Relaxed crystal structures

LuPdSn (Pnma), relaxed in r2SCAN:
{"group": "Pnma", "cell": {"a": 7.025, "b": 4.579, "c": 7.865}, "sites": [["Lu", "4c", 0.0082, 0.25, 0.2084], ["Pd", "4c", 0.2956, 0.25, 0.9177], ["Sn", "4c", 0.1993, 0.25, 0.5888]]}

YRhSn (Pnma), relaxed in r2SCAN:
{"group": "Pnma", "cell": {"a": 7.009, "b": 4.578, "c": 7.913}, "sites": [["Y", "4c", 0.0228, 0.25, 0.1897], ["Rh", "4c", 0.2723, 0.25, 0.9001], ["Sn", "4c", 0.1669, 0.25, 0.5747]]}

ZrRhSn (Pnma), relaxed in r2SCAN:
{"group": "Pnma", "cell": {"a": 6.804, "b": 4.392, "c": 7.768}, "sites": [["Zr", "4c", 0.0083, 0.25, 0.1811], ["Rh", "4c", 0.2542, 0.25, 0.9102], ["Sn", "4c", 0.1598, 0.25, 0.5814]]}

ThRhSn (Pnma), relaxed in r2SCAN:
{"group": "Pnma", "cell": {"a": 7.336, "b": 4.585, "c": 8.14}, "sites": [["Th", "4c", 0.0183, 0.25, 0.1851], ["Rh", "4c", 0.2631, 0.25, 0.9088], ["Sn", "4c", 0.1596, 0.25, 0.5788]]}

LaRhSn (Pnma), relaxed in r2SCAN:
{"group": "Pnma", "cell": {"a": 7.363, "b": 4.799, "c": 7.895}, "sites": [["La", "4c", 0.0433, 0.25, 0.1765], ["Rh", "4c", 0.272, 0.25, 0.9058], ["Sn", "4c", 0.1484, 0.25, 0.5768]]}

LuRhSn (Pnma), relaxed in r2SCAN:
{"group": "Pnma", "cell": {"a": 6.813, "b": 4.5, "c": 7.925}, "sites": [["Lu", "4c", 0.021, 0.25, 0.1892], ["Rh", "4c", 0.2637, 0.25, 0.8977], ["Sn", "4c", 0.1668, 0.25, 0.5733]]}
